Relaxed structures: amorphous Si50K25P25 oxide

A learned potential made each cell by melting and quenching, and DFT then relaxed it at 0 K.

A cell of the glass, with its volume free (K9O63P9Si18), relaxed in r2SCAN+rVV10:
99
Lattice="11.4769 0 0 0 11.4769 0 0 0 11.4769" pbc="T T T"
O 6.543 2.444 0.176
P 0.922 4.618 0.219
Si 5.77 0.993 0.37
O 2.161 9.276 0.482
O 6.77 11.242 0.674
K 10.005 1.449 0.949
Si 3.543 8.563 0.922
Si 6.297 9.703 0.919
O 2.029 0.38 0.997
O 4.696 9.682 1.245
O 4.661 0.995 1.536
O 2.944 2.815 1.642
O 1.217 4.738 1.789
O 7.893 6.382 1.816
Si 3.089 1.222 1.86
O 7.139 9.01 2.06
O 3.313 7.596 2.152
K 6.394 4.33 2.417
Si 2.496 4.079 2.544
Si 7.988 7.72 2.597
O 3.704 5.119 2.688
O 9.517 8.402 2.708
O 8.547 2.681 2.966
O 8.848 0.156 3.203
O 2.771 0.929 3.422
Si 3.711 6.625 3.425
O 5.331 6.906 3.637
O 0.155 9.421 3.658
P 8.356 1.43 3.773
P 10.521 8.279 3.866
O 2.088 3.436 4.009
O 6.779 1.285 4.079
O 10.98 6.911 4.118
O 7.607 7.572 4.2
O 4.525 2.607 4.446
Si 2.949 2.141 4.5
K 9.366 4.73 4.538
O 2.853 6.687 4.719
P 6.394 6.718 4.82
O 6.786 5.28 4.895
Si 11.239 10.119 5.136
Si 5.704 1.762 5.178
O 9.93 9.067 5.16
O 10.984 0.195 5.269
O 8.866 1.662 5.259
K 7.142 9.87 5.575
O 5.017 0.419 5.803
K 0.96 5.229 5.759
O 2.648 1.529 5.953
Si 10.331 1.514 6.015
O 5.986 7.451 6.048
O 11.162 2.823 6.052
O 0.833 9.613 6.213
O 6.331 2.653 6.349
Si 3.625 0.427 6.671
O 3.087 10.372 6.708
O 10.089 5.838 6.909
K 3.686 7.569 7.078
O 8.406 3.991 7.304
P 1.654 10.157 7.46
O 9.932 1.015 7.584
Si 6.865 3.516 7.557
O 7.97 10.938 7.751
O 1.24 0.043 7.883
O 6.034 4.884 7.926
P 9.326 5.132 7.964
O 3.996 0.98 8.127
P 9.276 11.279 8.315
O 1.753 9.011 8.397
O 10.347 10.103 8.412
O 2.773 4.243 8.636
O 8.231 6.199 8.555
K 0.342 2.561 8.705
O 6.743 2.659 8.961
K 11.471 7.256 8.997
O 10.057 4.583 9.132
Si 6.747 5.8 9.064
O 4.794 9.291 9.063
O 5.822 7.052 9.41
Si 3.638 0.823 9.665
O 9.359 0.062 9.897
P 3.144 3.712 9.952
O 2.79 2.186 10.119
P 5.268 8.352 10.069
Si 10.384 10.149 10.137
O 2.775 11.057 10.142
Si 6.245 3.366 10.332
O 4.651 3.761 10.333
O 5.052 0.813 10.424
O 6.934 4.845 10.407
O 9.934 8.806 10.744
O 0.228 10.832 10.845
O 6.44 8.855 10.98
O 2.48 4.47 11.136
O 4.182 7.785 11.066
O 0.445 5.922 11.208
K 9.377 6.312 11.283
Si 1.758 10.714 11.342
O 0.212 3.344 11.42

A cell of the glass, with its volume free (K9O63P9Si18), relaxed in r2SCAN+rVV10:
99
Lattice="11.759 0 0 0 11.759 0 0 0 11.759" pbc="T T T"
Si 5.092 3.739 0.188
Si 5.741 6.587 0.182
K 11.523 7.483 0.34
O 5.039 5.249 0.744
K 9.037 9.775 0.712
K 0.67 3.402 0.945
O 5.491 2.649 1.279
O 7.998 5.108 1.306
O 6.69 7.261 1.321
K 3.05 9.77 1.576
O 11.357 10.009 1.564
P 7.935 6.428 1.976
O 9.046 7.399 2.077
O 7.976 2.398 2.285
O 1.722 5.217 2.37
Si 6.362 2.475 2.601
O 10.461 2.875 2.669
Si 0.197 10.687 2.844
O 1.565 11.471 2.854
O 2.622 7.532 3.149
O 8.484 11.083 3.101
O 5.935 1.059 3.195
P 9.147 2.722 3.277
P 1.748 6.336 3.327
O 4.906 10.562 3.394
O 7.346 6.179 3.491
O 0.21 6.885 3.503
O 6.137 3.728 3.598
O 10.855 11.747 3.7
K 7.068 9.001 3.966
P 5.108 0.093 4.109
O 8.67 3.943 4.137
O 0.299 9.546 4.075
P 9.376 11.712 4.093
Si 7.227 4.742 4.243
O 9.053 1.532 4.333
Si 11.644 8.111 4.545
K 1.425 1.476 4.667
O 3.982 0.785 4.775
O 2.037 5.722 4.817
K 2.861 9.666 4.939
O 10.05 8.111 4.992
O 6.27 11.573 5.219
O 9.143 11.163 5.511
O 6.819 5.002 5.77
O 0.739 7.733 5.882
Si 1.329 6.262 6.176
O 9.367 6.127 6.277
P 9.317 7.703 6.306
O 7.928 8.179 6.327
O 0.115 5.26 6.559
O 5.037 3.369 6.8
P 6.205 11.384 6.78
O 9.805 3.658 6.905
O 11.076 11.264 6.975
Si 5.902 4.728 7.057
Si 10.372 5.151 7.083
O 1.846 10.265 7.092
O 2.758 1.868 7.191
O 5.617 10.077 7.157
Si 9.394 11.44 7.176
O 5.231 0.748 7.302
O 4.915 5.994 7.301
O 7.563 11.739 7.285
O 0.205 2.347 7.415
O 2.323 6.319 7.426
Si 4.356 2.079 7.494
O 10.201 8.05 7.516
O 9.498 1.214 7.795
Si 10.406 2.486 7.854
Si 0.579 10.74 7.865
Si 1.477 1.78 8.242
Si 3.643 6.155 8.302
O 9.157 10.252 8.285
O 6.85 4.642 8.378
O 10.322 5.476 8.695
O 1.124 0.32 8.789
K 6.939 8.445 8.772
K 3.633 10.705 8.797
Si 10.167 9.097 8.885
O 11.679 9.69 8.956
O 4.352 2.314 9.108
O 3.566 4.818 9.204
O 3.922 7.469 9.223
O 10.399 3.086 9.403
O 1.817 2.792 9.492
Si 3.305 3.349 9.809
P 10.142 4.54 9.942
Si 7.053 4.776 9.979
O 9.562 8.406 10.147
O 8.627 4.566 10.257
O 6.553 6.226 10.545
O 6.186 3.658 10.745
P 3.304 7.829 10.692
O 2.982 9.275 10.726
O 10.991 4.899 11.07
O 2.317 6.807 11.08
O 3.614 3.336 11.39
O 4.664 7.729 11.573

A cell of the glass, with its volume free (K9O63P9Si18), relaxed in r2SCAN+rVV10:
99
Lattice="11.5835 0 0 0 11.5835 0 0 0 11.5835" pbc="T T T"
O 4.786 0.838 0.214
O 1.082 4.442 0.332
O 0.352 9.806 0.268
O 2.585 10.924 0.446
Si 3.222 0.826 0.567
O 10.424 3.338 0.594
O 8.486 4.837 0.649
K 3.942 8.139 0.725
O 9.632 0.236 0.924
Si 7.342 5.877 0.98
O 5.876 5.164 1.187
P 0.092 3.775 1.329
O 1.203 6.87 1.299
O 10.153 7.326 1.919
O 3.109 1.311 2.089
O 0.655 2.701 2.166
O 4.008 3.832 2.198
O 11.227 4.981 2.286
Si 0.003 6.582 2.31
O 7.778 6.631 2.376
P 5.023 5.001 2.49
O 5.178 9.88 2.536
K 0.126 11.531 2.49
K 7.69 11.39 2.711
O 4.356 6.249 2.877
P 8.949 7.505 2.924
Si 3.846 2.396 3.01
O 7.946 2.486 2.955
O 8.568 8.908 3.112
O 5.348 1.938 3.399
O 6.036 4.433 3.515
Si 6.676 2.882 3.738
O 0.387 7.015 3.815
P 5.027 9.968 4.006
K 10.14 3.124 4.158
O 9.427 6.77 4.222
O 2.962 2.552 4.355
O 3.789 9.495 4.672
O 6.097 10.579 4.827
O 10.616 0.328 4.861
Si 10.871 7.074 5.058
K 3.206 6.885 5.152
O 6.861 2.906 5.378
K 8.747 9.837 5.623
O 11.137 5.608 5.847
Si 3.419 2.834 5.879
O 10.917 8.354 5.921
O 4.454 4.136 5.966
Si 11.003 0.775 6.306
O 4.619 1.829 6.446
Si 5.691 3.126 6.452
O 10.856 2.413 6.64
O 7.508 7.794 6.617
O 2.167 3.046 6.8
O 0.943 0.813 6.948
O 5.094 6.881 6.95
K 3.75 10.834 7.109
P 0.281 5.604 7.249
O 1.569 6.34 7.196
Si 0.737 2.534 7.442
P 6.305 7.57 7.44
O 10.03 0.025 7.453
O 0.353 4.208 7.828
O 6.27 3.564 7.876
O 5.788 9.031 7.993
O 7.607 10.986 8.107
O 10.81 6.33 8.158
O 8.307 1.941 8.323
K 0.228 8.964 8.26
Si 8.837 0.423 8.435
K 3.737 5.36 8.646
O 6.743 6.864 8.836
O 3.125 0.845 8.993
Si 7.186 2.899 9.049
Si 6.669 9.981 8.964
O 0.956 2.222 9.108
P 1.912 1.198 9.743
Si 10.495 6.053 9.742
O 6.153 1.902 9.826
O 5.621 10.864 9.827
O 7.593 9.07 9.926
O 9.303 0.1 9.988
O 7.775 4.045 9.985
O 9.245 7.044 10.004
Si 7.696 7.452 10.024
O 10.164 4.53 10.057
O 2.215 9.346 10.102
O 0.994 11.557 10.151
O 0.221 6.532 10.534
Si 5.935 0.599 10.717
O 2.911 6.154 10.922
P 1.491 10.241 11.035
O 8.701 2.181 11.091
Si 9.113 3.813 11.105
O 2.331 1.791 11.156
P 8.843 0.686 11.37
O 7.066 7.002 11.445
O 7.328 0.24 11.538
Si 1.471 6.018 11.472

A cell of the glass, with its volume free (K9O63P9Si18), relaxed in r2SCAN+rVV10:
99
Lattice="11.7167 0 0 0 11.7167 0 0 0 11.7167" pbc="T T T"
Si 8.626 8.376 0.117
O 2.053 1.503 0.348
O 3.837 3.326 0.31
O 1.391 3.968 0.391
P 8.083 5.439 0.515
P 2.485 2.864 0.777
O 6.706 4.954 0.765
O 8.089 7.006 0.794
O 3.361 8.291 0.885
O 8.128 9.623 1.019
O 9.049 4.885 1.741
K 1.463 10.756 1.816
O 0.364 8.311 2.028
O 7.374 0.273 2.223
Si 7.503 10.34 2.273
O 2.485 2.979 2.361
P 3.286 7.754 2.382
O 2.726 6.399 2.478
K 4.82 4.723 2.642
O 4.932 7.511 2.605
O 6.023 9.729 2.657
K 5.009 1.44 2.772
O 9.755 7.719 2.774
O 7.537 3.41 3.217
P 8.683 4.319 3.165
P 11.344 7.759 3.176
O 0.219 1.925 3.335
O 2.927 8.875 3.287
O 7.201 7.691 3.381
P 5.826 8.41 3.503
Si 1.846 2.069 3.593
O 8.415 10.415 3.645
Si 8.145 0.346 3.718
O 2.575 0.691 3.75
O 9.509 1.138 3.745
O 10.018 3.709 3.683
O 11.621 6.478 3.861
Si 8.68 7.221 3.866
O 8.505 5.61 4.053
Si 10.6 2.252 4.153
O 11.308 8.918 4.33
O 7.066 0.724 4.843
O 4.98 2.957 4.785
O 1.918 3.14 4.839
O 5.396 8.621 4.882
O 9.027 7.896 5.287
O 4.313 5.322 5.429
K 2.026 6.605 5.392
K 3.303 10.398 5.398
Si 10.388 8.746 5.658
O 10.792 2.2 5.755
P 4.689 3.943 5.848
O 10.037 10.231 6.171
Si 6.817 0.469 6.433
Si 2.036 3.125 6.43
K 6.482 6.776 6.605
O 5.783 10.973 6.636
O 11.156 7.929 6.822
O 3.595 3.296 6.863
O 5.918 4.155 6.861
O 1.209 4.395 7.037
O 8.264 0.2 7.095
O 6.145 1.745 7.147
O 1.318 1.781 7.055
Si 11.392 1.824 7.212
O 8.176 3.236 7.494
Si 9.593 11.1 7.457
O 10.776 0.448 7.791
P 6.728 3.087 7.755
O 4.297 9.267 7.819
O 2.393 7.666 7.857
O 10.763 5.587 7.978
O 6.914 9.099 8.016
Si 10.546 7.174 8.127
Si 5.651 10.177 8.106
O 8.956 7.534 8.192
O 11.104 3.004 8.299
Si 0.146 4.457 8.268
O 4.761 6.874 8.495
P 3.713 7.936 8.476
O 9.298 10.119 8.713
Si 8.256 8.854 8.852
O 6.249 3.176 9.169
O 5.656 11.116 9.338
O 11.242 7.699 9.459
O 0.935 4.666 9.65
K 4.306 1.427 9.967
K 8.903 2.799 9.992
O 3.543 8.425 10.014
K 5.075 5.132 10.418
O 7.936 8.565 10.397
O 8.803 5.147 10.975
Si 1.206 5.245 11.141
O 2.52 6.223 11.088
Si 11.488 7.725 11.057
Si 2.633 7.854 11.208
O 1.168 8.542 11.196
O 11.685 6.193 11.582
O 10.221 8.459 11.71

A cell of the glass, with its volume free (K9O63P9Si18), relaxed in r2SCAN+rVV10:
99
Lattice="11.3532 0 0 0 11.3532 0 0 0 11.3532" pbc="T T T"
O 9.297 5.68 0.109
O 7.122 7.173 0.149
O 4.36 0.397 0.252
O 2.719 5.101 0.266
Si 10.595 1.797 0.516
K 1.744 7.748 0.501
Si 4.278 5.396 0.62
O 4.443 7.027 0.574
Si 6.293 4.047 0.733
O 5.806 9.3 0.674
O 9.768 3.187 0.796
O 5.95 2.414 0.911
Si 8.126 6.288 1.049
O 10.576 0.407 1.427
Si 11.255 10.28 1.464
O 7.314 5.037 1.693
O 0.489 2.52 1.832
O 4.91 4.578 1.849
O 7.88 9.582 2.009
O 1.342 10.112 2.039
O 8.842 7.248 2.176
P 6.224 9.457 2.186
K 8.049 1.085 2.423
O 10.262 9.285 2.405
O 5.798 10.775 2.718
K 3.18 0.704 2.752
P 8.906 8.678 2.805
O 10.601 4.548 2.996
O 5.992 8.207 2.95
P 11.293 3.04 3.136
O 1.144 6.325 3.112
P 0.431 5.251 3.809
O 1.171 3.818 3.915
O 10.486 2.136 3.957
O 6.965 2.467 4.117
K 5.858 5.785 4.097
K 1.385 8.691 4.211
O 8.698 8.654 4.261
O 4.766 1.898 5.13
O 11.229 5.615 5.197
K 6.367 10.044 5.325
P 6.241 2.574 5.389
O 3.63 9.024 5.39
O 2.352 1.586 5.478
O 6.037 3.906 6.007
P 3.648 1.477 6.154
K 11.332 1.619 6.441
O 6.716 1.466 6.47
O 8.724 11.297 6.519
O 3.985 0.015 6.554
O 0.476 7.643 6.562
O 2.132 5.794 6.737
Si 3.42 9.818 6.706
Si 0.443 5.864 6.764
K 9.122 8.57 6.879
O 8.952 2.493 6.994
P 8.204 1.224 7.092
O 0.276 4.156 7.319
O 1.89 9.79 7.343
O 3.968 2.301 7.444
O 6.628 8.11 7.381
O 4.503 6.834 7.644
Si 1.042 8.476 7.835
O 4.457 9.303 7.921
Si 2.979 6.321 7.996
O 10.797 6.148 8.14
P 5.352 8.068 8.112
K 6.595 4.078 8.483
O 7.792 0.98 8.607
O 1.935 1.505 8.571
O 2.11 7.538 8.668
Si 11.023 4.632 8.757
O 11.129 8.868 8.785
Si 3.61 1.846 9.02
O 3.243 5.167 9.063
O 3.808 0.131 9.248
O 11.268 11.343 9.199
O 9.725 4.002 9.491
O 5.533 7.939 9.647
O 5.203 2.04 9.676
O 8.953 10.219 9.731
Si 1.062 0.958 9.786
Si 10.573 10.007 9.797
O 0.82 4.635 9.921
Si 8.281 0.356 10.023
O 3.004 2.899 10.184
Si 2.383 4.375 10.192
P 3.438 10.905 10.63
O 0.376 2.041 10.733
O 9.355 1.21 10.819
O 3.487 9.453 10.784
O 1.99 0.1 10.869
O 6.906 0.326 10.899
O 7.543 3.747 10.919
O 5.368 4.825 10.891
Si 9.103 4.112 10.996
Si 5.648 1.349 11.072
Si 5.674 7.863 11.268
O 11.047 9.633 11.297

A cell of the glass, with its volume free (K9O63P9Si18), relaxed in r2SCAN+rVV10:
99
Lattice="11.404 0 0 0 11.404 0 0 0 11.404" pbc="T T T"
O 4.651 9.607 0.153
P 6.163 10.02 0.218
Si 1.035 10.958 0.311
O 10.718 3.334 0.569
Si 6.412 1.651 0.657
K 8.086 5.669 0.847
O 6.175 0.005 0.934
O 1.57 3.723 1.445
O 6.625 9.057 1.388
O 4.915 1.922 1.617
O 7.346 2.475 1.747
O 2.501 6.251 1.738
O 0.883 10.657 1.844
P 0.126 3.334 1.906
K 9.673 0.195 2.043
O 9.044 8.993 2.212
K 3.629 11.043 2.208
Si 2.504 4.813 2.343
O 3.996 4.123 2.404
K 0.314 8.207 2.473
P 7.651 8.677 2.601
O 0.024 2.097 2.687
O 10.968 4.585 2.68
P 4.43 2.68 2.86
K 4.435 7.621 2.886
O 7.256 7.285 2.951
Si 7.26 2.465 3.394
O 3.363 1.943 3.563
O 7.206 0.828 3.663
O 5.69 2.978 3.735
O 1.847 4.608 3.833
O 7.155 9.63 3.782
O 8.28 3.317 4.178
Si 0.295 4.77 4.182
K 1.375 0.403 4.278
O 3.518 9.591 4.359
O 11.327 6.308 4.575
Si 6.961 11.001 4.641
O 10.312 10.859 4.715
K 6.637 5.369 4.763
O 4.19 6.419 5.13
O 11.042 3.691 5.158
O 5.561 10.95 5.407
Si 4.165 10.079 5.692
O 8.97 6.043 5.818
Si 10.499 6.71 5.885
O 8.081 11.16 5.86
P 9.635 11.322 5.934
O 10.509 8.298 6.11
O 10.015 1.381 6.263
P 3.512 5.811 6.301
O 2.072 5.526 6.375
Si 10.585 2.893 6.476
O 4.399 4.415 6.515
O 3.146 11.09 6.524
O 4.695 9 6.838
O 9.393 3.689 7.247
O 0.548 2.817 7.316
Si 9.277 5.281 7.264
O 10.785 5.95 7.33
O 9.959 10.528 7.257
O 4.67 2.03 7.35
Si 10.052 8.917 7.547
O 3.932 6.583 7.648
P 4.413 3.417 7.724
O 8.58 8.323 7.921
O 6.387 7.377 8.05
Si 4.821 7.902 8.007
Si 2.648 11.213 8.055
K 6.174 11.273 8.101
O 1.312 10.303 8.258
O 2.999 3.69 8.406
O 8.235 5.837 8.356
O 2.178 1.264 8.517
O 7.983 1.421 8.528
Si 1.651 2.758 8.479
O 5.439 4.033 8.708
O 11.039 8.481 8.728
P 7.747 7.287 8.78
O 3.803 10.671 9.043
O 4.471 8.348 9.493
Si 0.804 9.33 9.465
P 8.345 2.033 9.806
O 9.917 2.16 9.841
O 0.917 3.208 9.851
O 7.812 3.522 9.95
O 2.134 8.562 10.012
Si 6.159 3.822 10.2
O 7.857 7.418 10.222
Si 3.509 9.577 10.26
O 6.875 10.002 10.35
K 3.391 5.959 10.536
O 5.692 2.35 10.748
Si 11.243 2.384 10.726
O 0.075 10.04 10.722
O 7.936 1.306 11.107
O 5.874 5.057 11.093
O 2.55 10.72 11.165
O 0.496 1.074 11.328
